Relaxed point defects in InGaO3 (R3c)

Each is one defect in a periodic cell, named by the atoms that it adds and removes. Nearby atoms may have rearranged, and its site needn't be the most stable one. Unless it was free, the lattice is the bulk crystal's, which may come from another functional.

One interstitial In atom (Ga16In17O48, charge +3), loosely relaxed in r2SCAN:
81
Lattice="-5.2527 -9.098 0 -10.5054 0 0 -5.2527 -3.0327 -9.1989" pbc="T T T"
Ga -15.767 -12.12 -9.182
Ga -18.388 -7.601 -9.184
Ga -13.131 -7.584 -9.151
Ga -15.737 -3.03 -9.184
O -11.197 -10.551 -8.343
O -16.356 -10.503 -8.335
O -14.201 -8.918 -8.262
O -8.987 -8.92 -8.338
O -16.666 -7.774 -8.344
O -11.439 -7.848 -8.262
O -13.749 -5.987 -8.261
O -11.523 -4.429 -8.348
O -14.043 -3.329 -8.335
O -8.483 -6.112 -8.055
O -6.219 -4.296 -8.057
O -8.924 -3.247 -8.054
In -18.381 -10.617 -7.92
In -13.134 -10.577 -7.528
In -15.719 -6.085 -7.528
In -10.537 -6.094 -7.528
Ga -15.752 -9.089 -6.924
Ga -10.515 -9.105 -6.924
Ga -13.122 -4.562 -6.923
Ga -7.879 -4.552 -6.533
O -9.468 -10.549 -6.192
O -17.53 -9.273 -6.196
O -12.388 -2.932 -6.202
O -14.699 -10.39 -5.936
O -12.168 -9.366 -5.928
O -15.151 -7.529 -5.929
O -9.917 -7.54 -5.937
O -12.072 -5.861 -5.928
O -6.775 -5.896 -5.856
O -14.778 -4.825 -5.935
O -9.596 -4.837 -5.857
O -7.264 -2.924 -5.857
In -13.129 -7.585 -5.306
In -7.916 -7.575 -5.309
In -5.24 -3.073 -5.307
In -10.474 -3.008 -5.307
Ga -18.378 -10.621 -5.161
Ga -5.267 -6.098 -4.54
Ga -10.522 -6.038 -4.539
Ga -7.843 -1.518 -4.54
O -8.619 -9.126 -3.859
O -3.525 -2.9 -3.879
O -11.478 -1.614 -3.87
O -13.669 -9.029 -3.635
O -6.375 -7.461 -3.627
O -11.608 -7.327 -3.634
O -14.111 -6.395 -3.634
O -8.816 -6.34 -3.643
O -5.858 -4.467 -3.642
O -11.148 -4.392 -3.626
O -8.954 -2.845 -3.643
O -6.105 -1.798 -3.623
In -15.657 -9.062 -3.04
In -10.59 -9.034 -3.036
In -13.146 -4.657 -3.039
In -7.877 -4.554 -2.979
In -2.627 -1.519 -2.591
Ga -13.133 -7.584 -2.263
Ga -7.877 -7.506 -2.257
Ga -10.432 -3.081 -2.251
Ga -5.329 -3.075 -2.247
O -6.956 -9.051 -1.397
O -12.047 -8.932 -1.354
O -14.846 -7.852 -1.357
O -9.57 -7.88 -1.409
O -12.506 -5.968 -1.357
O -7.249 -5.968 -1.362
O -9.418 -4.392 -1.359
O -4.155 -4.352 -1.414
O -6.974 -3.301 -1.358
O -12.237 -3.105 -1.398
O -4.445 -1.505 -1.397
O -9.913 -1.426 -1.414
In -10.478 -6.074 -0.712
In -5.262 -6.044 -0.714
In -7.894 -1.539 -0.712
In -2.622 -1.519 -0.064

One interstitial In atom (Ga16In17O48, charge +1), loosely relaxed in r2SCAN:
81
Lattice="-5.2527 -9.098 0 -10.5054 0 0 -5.2527 -3.0327 -9.1989" pbc="T T T"
Ga -13.149 -7.556 -9.097
Ga -7.893 -7.61 -9.098
Ga -10.474 -3.033 -9.095
O -11.235 -10.652 -8.421
O -6.161 -4.408 -8.434
O -14.113 -3.141 -8.423
O -16.301 -10.542 -8.193
O -9 -8.966 -8.194
O -14.237 -8.846 -8.195
O -16.738 -7.91 -8.193
O -11.444 -7.862 -8.197
O -8.482 -5.98 -8.198
O -13.769 -5.916 -8.191
O -11.588 -4.358 -8.198
O -8.744 -3.315 -8.189
In -18.293 -10.578 -7.595
In -13.212 -10.554 -7.596
In -15.772 -6.169 -7.598
In -10.506 -6.069 -7.548
In -5.256 -3.041 -7.121
Ga -15.759 -9.101 -6.822
Ga -10.494 -9.013 -6.81
Ga -13.06 -4.608 -6.806
Ga -7.966 -4.585 -6.805
O -9.548 -10.53 -5.953
O -12.187 -9.398 -5.964
O -6.783 -5.856 -5.968
O -12.546 -2.949 -5.967
O -14.678 -10.443 -5.912
O -17.464 -9.365 -5.908
O -15.135 -7.493 -5.913
O -9.872 -7.472 -5.917
O -12.038 -5.915 -5.915
O -9.609 -4.82 -5.914
O -14.849 -4.671 -5.947
O -7.119 -3.007 -5.948
In -13.107 -7.596 -5.278
In -7.881 -7.553 -5.277
In -10.527 -3.05 -5.278
Ga -5.246 -6.076 -4.551
In -5.243 -3.021 -4.616
Ga -10.504 -6.067 -4.514
Ga -7.892 -1.515 -4.549
Ga -2.607 -1.502 -4.547
O -13.723 -8.992 -3.691
O -8.564 -9.018 -3.692
O -6.358 -7.388 -3.693
O -14.033 -6.268 -3.693
O -8.912 -2.912 -3.697
O -11.422 -1.813 -3.689
O -11.573 -7.401 -3.622
O -8.814 -6.327 -3.62
O -11.124 -4.471 -3.622
O -5.847 -4.59 -3.403
O -3.587 -2.762 -3.402
O -6.31 -1.734 -3.393
In -15.755 -9.095 -3.285
In -10.51 -9.06 -2.889
In -13.095 -4.564 -2.893
In -7.908 -4.575 -2.893
Ga -13.126 -7.569 -2.287
Ga -7.893 -7.586 -2.286
Ga -10.494 -3.047 -2.287
Ga -5.259 -3.036 -1.887
O -6.841 -9.026 -1.554
O -14.9 -7.763 -1.555
O -9.77 -1.415 -1.557
O -12.074 -8.867 -1.291
O -9.545 -7.849 -1.288
O -12.526 -6.01 -1.294
O -7.294 -6.024 -1.294
O -9.445 -4.346 -1.292
O -12.148 -3.312 -1.291
O -4.145 -4.376 -1.215
O -6.976 -3.325 -1.209
O -4.646 -1.404 -1.212
In -10.506 -6.067 -0.668
In -5.287 -6.059 -0.672
In -2.617 -1.554 -0.674
In -7.853 -1.49 -0.669
Ga -15.756 -9.102 -0.51

O in place of one Ga atom (Ga15In16O49, charge +1), loosely relaxed in r2SCAN:
80
Lattice="-5.2527 -9.098 0 -10.5054 0 0 -5.2527 -3.0327 -9.1989" pbc="T T T"
Ga -13.117 -7.598 -9.196
Ga -7.874 -7.557 -9.195
O -5.45 -3.058 -8.789
O -11.129 -10.963 -8.271
O -16.379 -10.529 -8.255
O -14.196 -8.917 -8.253
O -8.981 -8.925 -8.266
O -11.396 -7.933 -8.271
O -16.697 -7.811 -8.254
O -13.745 -6.012 -8.262
O -8.467 -5.911 -8.271
O -11.58 -4.371 -8.283
O -6.2 -4.155 -8.269
O -8.799 -3.296 -8.265
O -13.935 -3.333 -8.193
In -18.385 -10.596 -7.596
In -15.708 -6.092 -7.563
In -10.519 -6.065 -7.641
In -13.229 -10.614 -7.528
Ga -15.784 -9.088 -6.86
Ga -10.435 -8.964 -6.784
Ga -13.112 -4.57 -6.846
Ga -8.019 -4.528 -6.788
O -6.817 -5.826 -6.053
O -14.707 -10.42 -5.952
O -9.489 -10.431 -6.025
O -12.163 -9.364 -6.046
O -17.487 -9.343 -5.991
O -15.146 -7.495 -5.964
O -9.816 -7.404 -5.979
O -12.064 -5.93 -6
O -14.848 -4.791 -5.988
O -9.677 -4.771 -5.968
O -7.278 -2.956 -5.974
O -12.532 -2.945 -5.948
In -13.146 -7.61 -5.291
In -7.814 -7.545 -5.278
In -5.271 -3.024 -5.272
In -10.551 -2.984 -5.249
Ga -7.872 -10.584 -4.567
Ga -15.725 -6.066 -4.554
Ga -10.515 -6.044 -4.584
Ga -7.916 -1.525 -4.537
O -13.76 -9.013 -3.693
O -8.576 -8.994 -3.747
O -11.565 -7.406 -3.698
O -6.306 -7.394 -3.687
O -14.01 -6.263 -3.723
O -8.797 -6.294 -3.683
O -11.151 -4.463 -3.656
O -5.871 -4.47 -3.661
O -8.94 -2.916 -3.72
O -3.713 -2.822 -3.668
O -6.206 -1.774 -3.672
O -11.448 -1.741 -3.672
In -10.534 -9.104 -2.984
In -13.143 -4.503 -2.977
In -7.858 -4.548 -2.96
In -15.748 -9.098 -2.777
Ga -7.929 -7.551 -2.327
Ga -13.097 -7.54 -2.315
Ga -10.493 -3.082 -2.299
Ga -5.272 -3.023 -2.273
O -6.97 -8.924 -1.501
O -14.744 -7.734 -1.458
O -9.838 -1.568 -1.47
O -12.073 -8.913 -1.366
O -9.61 -7.827 -1.382
O -12.49 -5.944 -1.368
O -9.419 -4.424 -1.377
O -4.651 -1.429 -1.365
O -7.224 -6.02 -1.329
O -4.181 -4.337 -1.347
O -12.196 -3.262 -1.337
O -6.947 -3.288 -1.342
In -2.646 -1.487 -0.753
In -10.511 -6.066 -0.674
In -5.201 -6.087 -0.748
In -7.949 -1.489 -0.702
Ga -10.528 -9.088 -0.007

O in place of one Ga atom (Ga15In16O49, charge -1), loosely relaxed in r2SCAN:
80
Lattice="-5.2527 -9.098 0 -10.5054 0 0 -5.2527 -3.0327 -9.1989" pbc="T T T"
O -16.373 -10.531 -8.285
O -14.177 -8.928 -8.286
O -8.954 -8.921 -8.282
O -11.417 -7.919 -8.287
O -16.694 -7.824 -8.287
O -13.754 -5.997 -8.281
O -8.543 -5.991 -8.291
O -11.593 -4.377 -8.291
O -8.847 -3.275 -8.277
O -11.072 -10.627 -8.223
O -6.481 -4.461 -8.183
O -13.941 -3.262 -8.205
O -5.283 -2.922 -8.185
In -18.353 -10.564 -7.584
In -13.18 -10.634 -7.574
In -15.748 -6.053 -7.611
In -10.53 -6.08 -7.639
Ga -15.756 -9.081 -6.895
Ga -7.919 -4.573 -6.858
Ga -13.112 -4.55 -6.863
Ga -10.468 -9.049 -6.839
O -14.696 -10.423 -5.988
O -9.433 -10.425 -5.983
O -12.188 -9.355 -6.01
O -17.448 -9.345 -5.997
O -15.127 -7.488 -6.016
O -9.85 -7.467 -5.984
O -12.059 -5.919 -6.006
O -14.831 -4.798 -5.998
O -9.611 -4.797 -5.988
O -12.491 -2.952 -5.951
O -7.271 -2.943 -5.981
O -6.82 -5.894 -5.947
In -13.15 -7.605 -5.305
In -7.847 -7.585 -5.278
In -10.506 -3.005 -5.285
In -5.258 -3.029 -5.33
Ga -15.754 -6.078 -4.59
Ga -10.502 -6.06 -4.61
Ga -13.115 -1.509 -4.573
Ga -7.897 -1.516 -4.573
O -14.02 -6.276 -3.757
O -13.772 -9.028 -3.699
O -8.556 -9.004 -3.747
O -11.56 -7.418 -3.707
O -6.291 -7.414 -3.682
O -8.808 -6.303 -3.682
O -11.145 -4.478 -3.686
O -5.868 -4.462 -3.69
O -8.932 -2.91 -3.738
O -3.706 -2.846 -3.695
O -11.435 -1.75 -3.678
O -6.187 -1.778 -3.694
In -10.511 -9.123 -2.997
In -13.15 -4.523 -3.001
In -7.849 -4.545 -2.991
In -15.761 -9.102 -2.734
Ga -13.083 -7.558 -2.343
Ga -7.925 -7.558 -2.328
Ga -10.511 -3.086 -2.323
Ga -5.254 -3.028 -2.283
O -6.948 -8.853 -1.455
O -14.699 -7.755 -1.471
O -12.058 -8.94 -1.39
O -9.621 -7.82 -1.408
O -12.479 -5.96 -1.405
O -7.233 -5.981 -1.373
O -9.425 -4.417 -1.398
O -4.207 -4.397 -1.389
O -12.226 -3.287 -1.381
O -6.955 -3.258 -1.367
O -9.878 -1.589 -1.448
O -4.594 -1.442 -1.384
In -5.222 -6.16 -0.746
In -10.509 -6.063 -0.691
In -7.987 -1.469 -0.705
In -2.549 -1.45 -0.704
Ga -7.859 -4.55 -0.018
Ga -2.642 -4.53 -0.021
Ga -5.267 -0.014 -0.025

O in place of one Ga atom (Ga15In16O49, charge -3), relaxed in r2SCAN:
80
Lattice="-5.2527 -9.098 0 -10.5054 0 0 -5.2527 -3.0327 -9.1989" pbc="T T T"
O -16.39 -10.55 -8.303
O -14.153 -8.978 -8.296
O -8.878 -8.88 -8.302
O -16.658 -7.843 -8.299
O -11.415 -7.774 -8.313
O -13.724 -6.056 -8.281
O -8.575 -6.051 -8.283
O -11.512 -4.387 -8.306
O -8.868 -3.306 -8.267
O -11.158 -10.123 -8.229
O -13.883 -3.371 -8.157
O -6.498 -4.624 -8.118
O -11.181 -11.597 -7.903
In -18.425 -10.63 -7.653
In -15.7 -6.064 -7.615
In -10.522 -6.048 -7.626
In -13.145 -10.704 -7.543
Ga -15.762 -9.113 -6.923
Ga -13.106 -4.516 -6.865
Ga -10.49 -9.012 -6.838
Ga -7.888 -4.645 -6.839
O -14.706 -10.426 -5.988
O -9.417 -10.391 -5.994
O -17.451 -9.373 -6.032
O -15.13 -7.52 -6.023
O -9.86 -7.47 -5.957
O -12.074 -5.899 -5.98
O -14.836 -4.819 -5.972
O -9.605 -4.824 -5.958
O -12.203 -9.365 -5.938
O -6.822 -5.945 -5.868
O -12.466 -2.953 -5.906
O -7.411 -3.041 -5.804
In -5.314 -3.003 -5.54
In -13.163 -7.6 -5.309
In -7.843 -7.634 -5.279
In -10.484 -3.011 -5.278
Ga -10.5 -6.063 -4.6
Ga -5.265 -6.063 -4.583
Ga -13.114 -1.532 -4.6
Ga -7.898 -1.518 -4.542
O -8.543 -9.014 -3.763
O -14.027 -6.285 -3.761
O -3.721 -2.858 -3.751
O -13.786 -9.028 -3.678
O -11.559 -7.426 -3.705
O -6.276 -7.43 -3.659
O -8.804 -6.306 -3.668
O -11.142 -4.483 -3.676
O -5.865 -4.449 -3.704
O -8.975 -2.887 -3.682
O -6.163 -1.772 -3.73
O -11.437 -1.741 -3.668
In -10.49 -9.131 -3.005
In -13.157 -4.515 -3.027
In -7.841 -4.521 -3.016
In -15.759 -9.104 -2.696
Ga -5.246 -3.007 -2.355
Ga -13.071 -7.566 -2.338
Ga -7.905 -7.537 -2.32
Ga -10.507 -3.081 -2.305
O -6.958 -8.852 -1.453
O -12.045 -8.953 -1.407
O -9.607 -7.821 -1.422
O -14.683 -7.746 -1.447
O -12.457 -5.957 -1.436
O -7.207 -5.946 -1.407
O -9.423 -4.428 -1.402
O -4.191 -4.371 -1.436
O -12.226 -3.286 -1.387
O -6.959 -3.218 -1.418
O -9.885 -1.587 -1.413
O -4.544 -1.441 -1.416
In -5.179 -6.102 -0.763
In -10.497 -6.077 -0.688
In -7.991 -1.461 -0.633
In -2.494 -1.44 -0.612
Ga -7.841 -4.57 -0.027
Ga -13.109 -4.516 -0.019
Ga -5.251 -0.033 -0.037

O in place of one Ga atom (Ga15In16O49, charge +2, atomic moments summing to 0.8 μB), loosely relaxed in r2SCAN:
80
Lattice="-5.2527 -9.098 0 -10.5054 0 0 -5.2527 -3.0327 -9.1989" pbc="T T T"
Ga -15.768 -12.101 -9.195
Ga -13.119 -7.612 -9.168
Ga -7.887 -7.564 -9.18
O -5.506 -3.076 -8.836
O -11.156 -10.982 -8.284
O -8.993 -8.933 -8.26
O -11.398 -7.931 -8.259
O -13.755 -5.989 -8.285
O -8.482 -5.913 -8.264
O -11.576 -4.347 -8.253
O -6.202 -4.182 -8.314
O -13.856 -3.33 -8.256
O -8.795 -3.297 -8.259
O -16.375 -10.525 -8.236
O -14.206 -8.915 -8.241
O -16.71 -7.816 -8.249
In -18.375 -10.568 -7.567
In -15.716 -6.102 -7.554
In -10.52 -6.069 -7.626
In -13.226 -10.613 -7.53
Ga -15.781 -9.083 -6.853
Ga -10.436 -8.964 -6.777
Ga -13.115 -4.579 -6.812
Ga -8.024 -4.526 -6.785
O -6.818 -5.816 -6.059
O -9.486 -10.43 -6.017
O -12.165 -9.368 -6.046
O -17.477 -9.336 -5.963
O -15.142 -7.49 -5.958
O -9.82 -7.4 -5.966
O -12.057 -5.929 -5.998
O -14.855 -4.772 -5.999
O -12.551 -2.941 -5.952
O -14.704 -10.42 -5.937
O -9.671 -4.751 -5.93
O -7.299 -2.956 -5.939
In -13.137 -7.603 -5.292
In -7.821 -7.53 -5.283
In -10.572 -2.966 -5.269
In -5.278 -3.01 -5.268
Ga -13.138 -10.59 -4.558
Ga -7.889 -10.579 -4.555
Ga -15.727 -6.042 -4.562
Ga -10.512 -6.046 -4.57
O -13.756 -9.003 -3.714
O -8.571 -8.981 -3.732
O -11.568 -7.396 -3.684
O -6.321 -7.36 -3.697
O -14.022 -6.267 -3.734
O -8.803 -6.281 -3.665
O -11.175 -4.456 -3.668
O -5.875 -4.458 -3.658
O -3.715 -2.822 -3.658
O -11.451 -1.757 -3.671
O -6.206 -1.763 -3.661
O -8.932 -2.84 -3.621
In -10.531 -9.093 -2.978
In -13.175 -4.521 -2.973
In -15.759 -9.058 -2.91
In -7.849 -4.561 -2.929
Ga -7.93 -7.557 -2.316
Ga -13.103 -7.541 -2.309
Ga -10.579 -3.174 -2.314
Ga -5.261 -3.029 -2.277
O -9.664 -1.626 -1.693
O -6.938 -8.981 -1.56
O -14.768 -7.765 -1.494
O -12.064 -8.901 -1.361
O -9.595 -7.831 -1.359
O -12.5 -5.942 -1.362
O -9.439 -4.426 -1.375
O -4.676 -1.431 -1.352
O -7.228 -6.038 -1.312
O -4.18 -4.346 -1.34
O -6.924 -3.326 -1.326
O -12.199 -3.248 -1.319
In -10.519 -6.073 -0.664
In -5.199 -6.112 -0.738
In -7.824 -1.524 -0.703
In -2.68 -1.485 -0.742

O in place of one Ga atom (Ga15In16O49, charge -2, atomic moments summing to 0.9 μB), loosely relaxed in r2SCAN:
80
Lattice="-5.2527 -9.098 0 -10.5054 0 0 -5.2527 -3.0327 -9.1989" pbc="T T T"
O -16.379 -10.544 -8.294
O -14.188 -8.931 -8.297
O -8.949 -8.935 -8.297
O -11.422 -7.885 -8.294
O -16.69 -7.834 -8.294
O -13.732 -6.046 -8.277
O -8.562 -6.042 -8.297
O -11.502 -4.415 -8.309
O -8.844 -3.283 -8.281
O -11.197 -10.406 -8.201
O -6.504 -4.552 -8.165
O -13.809 -3.374 -8.172
O -10.649 -11.736 -8.052
In -18.39 -10.623 -7.621
In -13.238 -10.638 -7.553
In -10.517 -6.092 -7.636
In -15.724 -6.046 -7.629
Ga -15.787 -9.079 -6.908
Ga -7.896 -4.604 -6.873
Ga -13.086 -4.541 -6.871
Ga -10.498 -9.038 -6.84
O -14.722 -10.408 -5.978
O -9.435 -10.398 -5.981
O -17.468 -9.357 -6.018
O -12.213 -9.339 -5.968
O -15.139 -7.497 -6.02
O -9.858 -7.476 -5.973
O -12.056 -5.913 -5.991
O -14.822 -4.816 -5.985
O -9.591 -4.807 -5.978
O -7.308 -2.943 -5.968
O -6.823 -5.913 -5.911
O -12.474 -2.951 -5.914
In -5.265 -3.024 -5.42
In -13.168 -7.59 -5.3
In -7.848 -7.602 -5.277
In -10.492 -3.013 -5.284
Ga -10.5 -6.062 -4.61
Ga -5.259 -6.072 -4.599
Ga -13.109 -1.517 -4.588
Ga -7.89 -1.505 -4.562
O -13.78 -9.024 -3.679
O -8.541 -9.007 -3.747
O -11.558 -7.417 -3.705
O -6.283 -7.42 -3.668
O -14.03 -6.283 -3.749
O -8.807 -6.307 -3.679
O -11.14 -4.482 -3.686
O -5.872 -4.451 -3.712
O -8.936 -2.899 -3.734
O -3.711 -2.853 -3.726
O -6.174 -1.775 -3.717
O -11.432 -1.744 -3.667
In -10.5 -9.125 -3.007
In -13.152 -4.521 -3.019
In -7.847 -4.539 -3.007
In -15.759 -9.105 -2.706
Ga -13.08 -7.569 -2.338
Ga -7.917 -7.558 -2.328
Ga -10.51 -3.087 -2.323
Ga -5.248 -3.019 -2.319
O -12.042 -8.951 -1.404
O -6.943 -8.842 -1.435
O -14.689 -7.758 -1.441
O -9.613 -7.819 -1.414
O -12.477 -5.965 -1.415
O -7.228 -5.969 -1.389
O -9.427 -4.427 -1.41
O -4.208 -4.398 -1.419
O -12.227 -3.302 -1.396
O -6.954 -3.247 -1.396
O -9.875 -1.6 -1.435
O -4.555 -1.443 -1.417
In -5.216 -6.141 -0.757
In -10.51 -6.072 -0.692
In -7.978 -1.471 -0.668
In -2.514 -1.458 -0.671
Ga -7.854 -4.559 -0.032
Ga -2.638 -4.546 -0.024
Ga -5.253 -0.031 -0.038

O in place of one In atom (Ga16In15O49, charge +1, atomic moments summing to 1.7 μB), loosely relaxed in r2SCAN:
80
Lattice="-5.2527 -9.098 0 -10.5054 0 0 -5.2527 -3.0327 -9.1989" pbc="T T T"
Ga -13.14 -7.552 -9.187
Ga -15.743 -3.037 -9.162
O -16.335 -10.557 -8.281
O -8.968 -8.941 -8.273
O -16.729 -7.898 -8.277
O -11.459 -7.848 -8.265
O -8.473 -6.008 -8.256
O -11.512 -4.415 -8.334
O -14.004 -3.277 -8.303
O -8.779 -3.298 -8.272
O -11.131 -10.545 -8.249
O -14.21 -8.881 -8.246
O -13.788 -5.93 -8.212
O -6.299 -4.384 -8.235
In -18.331 -10.598 -7.65
In -15.81 -6.136 -7.681
In -13.147 -10.59 -7.625
In -10.473 -6.111 -7.61
Ga -12.946 -4.496 -7.041
Ga -15.751 -9.093 -6.894
Ga -10.563 -9.112 -6.921
Ga -7.874 -4.608 -6.917
O -14.679 -10.438 -5.969
O -9.351 -10.367 -5.969
O -17.459 -9.368 -5.975
O -12.212 -9.365 -5.958
O -9.891 -7.538 -5.985
O -15.148 -7.417 -5.99
O -12.085 -5.868 -5.999
O -6.763 -5.896 -5.957
O -9.574 -4.831 -5.983
O -14.887 -4.388 -5.988
O -12.467 -2.959 -6.001
O -7.442 -2.962 -5.941
O -4.869 -3.333 -5.502
In -13.142 -7.572 -5.309
In -7.901 -7.603 -5.292
In -10.474 -3.037 -5.273
Ga -10.508 -6.066 -4.584
Ga -13.132 -1.569 -4.55
Ga -5.368 -6.126 -4.468
Ga -7.802 -1.504 -4.53
O -14.098 -6.27 -3.761
O -13.771 -8.995 -3.673
O -8.512 -9.041 -3.687
O -11.587 -7.402 -3.689
O -8.812 -6.333 -3.683
O -11.121 -4.48 -3.665
O -11.43 -1.791 -3.665
O -6.36 -7.488 -3.649
O -5.9 -4.563 -3.572
O -8.943 -2.845 -3.648
O -3.626 -2.846 -3.58
O -6.235 -1.749 -3.548
In -15.752 -9.14 -2.956
In -10.504 -9.106 -3.009
In -13.123 -4.57 -2.981
In -7.896 -4.554 -2.974
Ga -5.262 -3.04 -2.429
Ga -13.131 -7.606 -2.298
Ga -7.877 -7.61 -2.276
Ga -10.505 -3.047 -2.285
O -12.058 -8.899 -1.361
O -14.835 -7.827 -1.382
O -9.57 -7.845 -1.383
O -12.513 -6.011 -1.388
O -4.184 -4.371 -1.364
O -4.615 -1.445 -1.376
O -6.806 -8.945 -1.348
O -7.285 -6.025 -1.346
O -9.451 -4.372 -1.336
O -12.174 -3.309 -1.339
O -6.956 -3.318 -1.34
O -9.876 -1.451 -1.347
In -7.851 -1.519 -0.787
In -10.508 -6.085 -0.706
In -5.276 -6.053 -0.723
In -2.628 -1.541 -0.718
Ga -2.658 -4.574 -0.02
Ga -5.21 -0.02 -0.031

O in place of one In atom (Ga16In15O49, charge -1), loosely relaxed in r2SCAN:
80
Lattice="-5.2527 -9.098 0 -10.5054 0 0 -5.2527 -3.0327 -9.1989" pbc="T T T"
Ga -7.891 -7.6 -9.165
Ga -10.479 -3.05 -9.183
Ga -5.26 -3.026 -9.171
O -16.356 -10.539 -8.26
O -11.177 -10.493 -8.343
O -14.201 -8.897 -8.278
O -11.425 -7.81 -8.295
O -13.758 -5.985 -8.279
O -6.323 -4.386 -8.292
O -14.058 -3.284 -8.288
O -8.958 -8.981 -8.23
O -16.706 -7.85 -8.23
O -8.488 -5.999 -8.247
O -11.574 -4.346 -8.224
O -8.785 -3.284 -8.25
In -18.353 -10.656 -7.633
In -13.152 -10.587 -7.595
In -15.747 -6.062 -7.558
In -10.485 -6.041 -7.594
Ga -10.584 -9.062 -7.005
Ga -15.787 -9.113 -6.876
Ga -13.158 -4.557 -6.862
Ga -7.818 -4.514 -6.889
O -14.704 -10.441 -5.981
O -17.563 -9.418 -5.979
O -12.203 -9.314 -5.989
O -9.865 -7.56 -5.997
O -15.164 -7.547 -5.954
O -12.032 -5.904 -5.971
O -14.781 -4.9 -5.971
O -9.537 -4.792 -5.972
O -7.205 -2.859 -5.976
O -5.225 -2.794 -5.986
O -9.771 -10.697 -5.932
O -6.818 -5.863 -5.946
O -12.543 -2.936 -5.945
In -13.163 -7.57 -5.28
In -7.867 -7.585 -5.293
In -10.493 -3.031 -5.293
Ga -10.506 -6.074 -4.588
Ga -5.249 -5.924 -4.589
Ga -7.762 -1.544 -4.562
Ga -13.133 -1.608 -4.488
O -8.532 -9.052 -3.714
O -13.74 -9.021 -3.678
O -11.566 -7.402 -3.664
O -6.326 -7.408 -3.689
O -14.049 -6.319 -3.655
O -8.815 -6.334 -3.683
O -11.13 -4.469 -3.684
O -8.922 -2.873 -3.696
O -11.392 -1.773 -3.67
O -5.865 -4.566 -3.469
O -3.595 -2.818 -3.471
O -6.253 -1.713 -3.478
In -15.736 -9.083 -3.007
In -10.505 -9.096 -2.963
In -13.12 -4.557 -2.953
In -7.868 -4.558 -2.992
Ga -5.251 -3.028 -2.45
Ga -13.13 -7.585 -2.287
Ga -7.869 -7.598 -2.298
Ga -10.481 -3.024 -2.286
O -6.817 -8.957 -1.402
O -14.838 -7.825 -1.382
O -9.565 -7.833 -1.373
O -7.289 -6.02 -1.35
O -9.439 -4.382 -1.389
O -9.847 -1.425 -1.384
O -12.076 -8.877 -1.311
O -12.494 -6.002 -1.342
O -4.148 -4.365 -1.309
O -12.138 -3.305 -1.329
O -6.944 -3.309 -1.336
O -4.64 -1.431 -1.309
In -5.273 -6.036 -0.78
In -10.493 -6.062 -0.683
In -2.634 -1.56 -0.714
In -7.841 -1.522 -0.711
Ga -7.877 -4.528 -0.009

O in place of one In atom (Ga16In15O49, charge -3), loosely relaxed in r2SCAN:
80
Lattice="-5.2527 -9.098 0 -10.5054 0 0 -5.2527 -3.0327 -9.1989" pbc="T T T"
Ga -15.767 -12.12 -9.195
Ga -13.146 -7.566 -9.19
Ga -5.264 -3.043 -9.146
O -16.418 -10.512 -8.318
O -11.131 -10.522 -8.28
O -14.193 -8.943 -8.326
O -8.952 -8.895 -8.342
O -16.721 -7.85 -8.326
O -11.455 -7.839 -8.278
O -13.796 -5.982 -8.283
O -8.514 -5.983 -8.309
O -11.577 -4.374 -8.264
O -6.334 -4.383 -8.265
O -8.818 -3.272 -8.314
O -14.053 -3.302 -8.238
In -18.425 -10.563 -7.574
In -13.127 -10.625 -7.564
In -15.806 -6.108 -7.624
In -10.494 -6.084 -7.623
Ga -15.786 -9.139 -6.923
Ga -7.853 -4.496 -6.858
Ga -13.004 -4.416 -6.868
Ga -10.509 -9.155 -6.828
O -12.308 -2.793 -6.053
O -14.704 -10.396 -6.008
O -9.34 -10.32 -5.966
O -17.439 -9.289 -5.981
O -12.206 -9.311 -5.959
O -15.182 -7.609 -6.025
O -9.911 -7.484 -5.997
O -12.074 -5.899 -6.002
O -6.879 -5.916 -5.974
O -9.599 -4.806 -6.002
O -7.379 -2.919 -5.976
O -14.874 -5.305 -5.848
O -14.172 -4.117 -5.367
In -13.226 -7.558 -5.304
In -7.931 -7.599 -5.311
In -10.411 -2.987 -5.274
Ga -7.981 -10.62 -4.622
Ga -10.54 -6.048 -4.622
Ga -7.733 -1.585 -4.629
Ga -5.4 -6.034 -4.475
O -13.753 -9.048 -3.689
O -8.535 -8.954 -3.662
O -11.591 -7.393 -3.703
O -6.362 -7.436 -3.65
O -8.842 -6.281 -3.693
O -11.177 -4.45 -3.706
O -11.432 -1.746 -3.677
O -14.126 -6.391 -3.608
O -8.947 -2.842 -3.647
O -5.904 -4.52 -3.527
O -6.236 -1.717 -3.527
O -3.535 -2.6 -3.305
In -13.23 -4.511 -3.159
In -15.743 -9.109 -2.997
In -10.535 -9.081 -2.991
In -7.893 -4.535 -2.976
Ga -5.262 -2.997 -2.466
Ga -13.167 -7.564 -2.304
Ga -7.901 -7.598 -2.294
Ga -10.54 -3.017 -2.307
O -6.84 -8.949 -1.375
O -14.862 -7.846 -1.351
O -9.608 -7.807 -1.402
O -12.514 -5.957 -1.446
O -7.281 -6.018 -1.367
O -9.469 -4.37 -1.4
O -4.193 -4.359 -1.408
O -9.879 -1.434 -1.357
O -12.119 -8.872 -1.341
O -12.165 -3.289 -1.337
O -6.968 -3.298 -1.344
O -4.717 -1.389 -1.303
In -2.691 -1.548 -0.768
In -10.537 -6.05 -0.726
In -5.272 -6.034 -0.708
In -7.872 -1.52 -0.702
Ga -13.152 -4.537 -0.085
